Relaxed crystal structures

GeRuO4 (P-421m), relaxed in r2SCAN:
{"group": "P-42_1m", "cell": {"a": 4.457, "c": 6.015}, "sites": [["Ge", "2c", 0, 0.5, 0.1192], ["Ru", "2c", 0, 0.5, 0.6255], ["O", "4e", 0.3034, 0.8034, 0.1157], ["O", "4e", 0.309, 0.809, 0.6342]]}

GeRuO4 (Cmcm), relaxed in r2SCAN:
{"group": "Cmcm", "cell": {"a": 5.497, "b": 8.026, "c": 6.318}, "sites": [["Ru", "4a", 0, 0, 0], ["Ge", "4c", 0, 0.3522, 0.25], ["O", "8f", 0, 0.2379, 0.0175], ["O", "8g", 0.265, 0.4825, 0.25]]}

GeRuO4 (P21212), relaxed in r2SCAN:
{"group": "P2_12_12", "cell": {"a": 4.972, "b": 4.331, "c": 5.472}, "sites": [["Ge", "2a", 0, 0, 0.9076], ["Ru", "2b", 0, 0.5, 0.3973], ["O", "4c", 0.1761, 0.2609, 0.1281], ["O", "4c", 0.3409, 0.7256, 0.3592]]}

GeRuO4 (P-421m), relaxed in r2SCAN:
{"group": "P-42_1m", "cell": {"a": 4.459, "c": 35.932}, "sites": [["Ge", "2c", 0, 0.5, 0.0198], ["Ge", "2c", 0, 0.5, 0.9404], ["Ge", "2c", 0, 0.5, 0.0992], ["Ge", "2c", 0, 0.5, 0.861], ["Ge", "2c", 0, 0.5, 0.1785], ["Ge", "2c", 0, 0.5, 0.7815], ["Ru", "2c", 0, 0.5, 0.261], ["Ru", "2c", 0, 0.5, 0.6965], ["Ru", "2c", 0, 0.5, 0.348], ["Ru", "2c", 0, 0.5, 0.6089], ["Ru", "2c", 0, 0.5, 0.4348], ["Ru", "2c", 0, 0.5, 0.5218], ["O", "4e", 0.3069, 0.8069, 0.0199], ["O", "4e", 0.3069, 0.8069, 0.9405], ["O", "4e", 0.3069, 0.8069, 0.0992], ["O", "4e", 0.3068, 0.8068, 0.8612], ["O", "4e", 0.3065, 0.8065, 0.1788], ["O", "4e", 0.3036, 0.8036, 0.7821], ["O", "4e", 0.3091, 0.8091, 0.2597], ["O", "4e", 0.3054, 0.8054, 0.6959], ["O", "4e", 0.3051, 0.8051, 0.3473], ["O", "4e", 0.3047, 0.8047, 0.6089], ["O", "4e", 0.305, 0.805, 0.4346], ["O", "4e", 0.3053, 0.8053, 0.5217]]}

GeRuO4 (P21/c), relaxed in r2SCAN:
{"group": "P2_1/c", "cell": {"a": 10.762, "b": 4.467, "c": 5.36, "beta": 112.07}, "sites": [["Ge", "4e", 0.1191, -0.004, 0.2399], ["Ru", "4e", 0.3698, -0.003, 0.7362], ["O", "4e", 0.048, 0.3053, 0.4023], ["O", "4e", 0.192, 0.6997, 0.0743], ["O", "4e", 0.2884, 0.3139, 0.88], ["O", "4e", 0.4506, 0.6935, 0.597]]}

GeRuO4 (P21/m), relaxed in r2SCAN:
{"group": "P2_1/m", "cell": {"a": 6.973, "b": 6.304, "c": 6.013, "beta": 115.35}, "sites": [["Ge", "2e", 0.2502, 0.25, 0.1195], ["Ge", "2e", 0.7508, 0.25, 0.1255], ["Ru", "2e", 0.2498, 0.25, 0.6236], ["Ru", "2e", 0.7493, 0.25, 0.6273], ["O", "2e", 0.9466, 0.25, 0.9848], ["O", "2e", 0.5548, 0.25, 0.2665], ["O", "2e", 0.9407, 0.25, 0.4622], ["O", "2e", 0.5576, 0.25, 0.7902], ["O", "4f", 0.2451, 0.4457, 0.8812], ["O", "4f", 0.2545, 0.4417, 0.3674]]}

GeRuO4 (C2/m), relaxed in r2SCAN:
{"group": "C2/m", "cell": {"a": 9.23, "b": 5.652, "c": 4.593, "beta": 91.66}, "sites": [["Ge", "4i", 0.2349, 0, 0.5145], ["Ru", "4g", 0, 0.2754, 0], ["O", "4i", 0.0938, 0, 0.7999], ["O", "4i", 0.3892, 0, 0.2211], ["O", "8j", 0.1574, 0.2577, 0.3097]]}

GeRuO4 (Cmmm), no spin, relaxed in r2SCAN:
{"group": "Cmmm", "cell": {"a": 6.359, "b": 6.284, "c": 3}, "sites": [["Ge", "2a", 0, 0, 0], ["Ru", "2c", 0.5, 0, 0.5], ["O", "4h", 0.1881, 0, 0.5], ["O", "4i", 0, 0.3004, 0]]}

GeRuO4 (P21/c), relaxed in r2SCAN+U:
{"group": "P2_1/c", "cell": {"a": 5.385, "b": 4.475, "c": 5.359, "beta": 111.92}, "sites": [["Ge", "2a", 0, 0, 0], ["Ru", "2d", 0.5, 0, 0.5], ["O", "4e", 0.8572, 0.3001, 0.1662], ["O", "4e", 0.3377, 0.315, 0.6398]]}
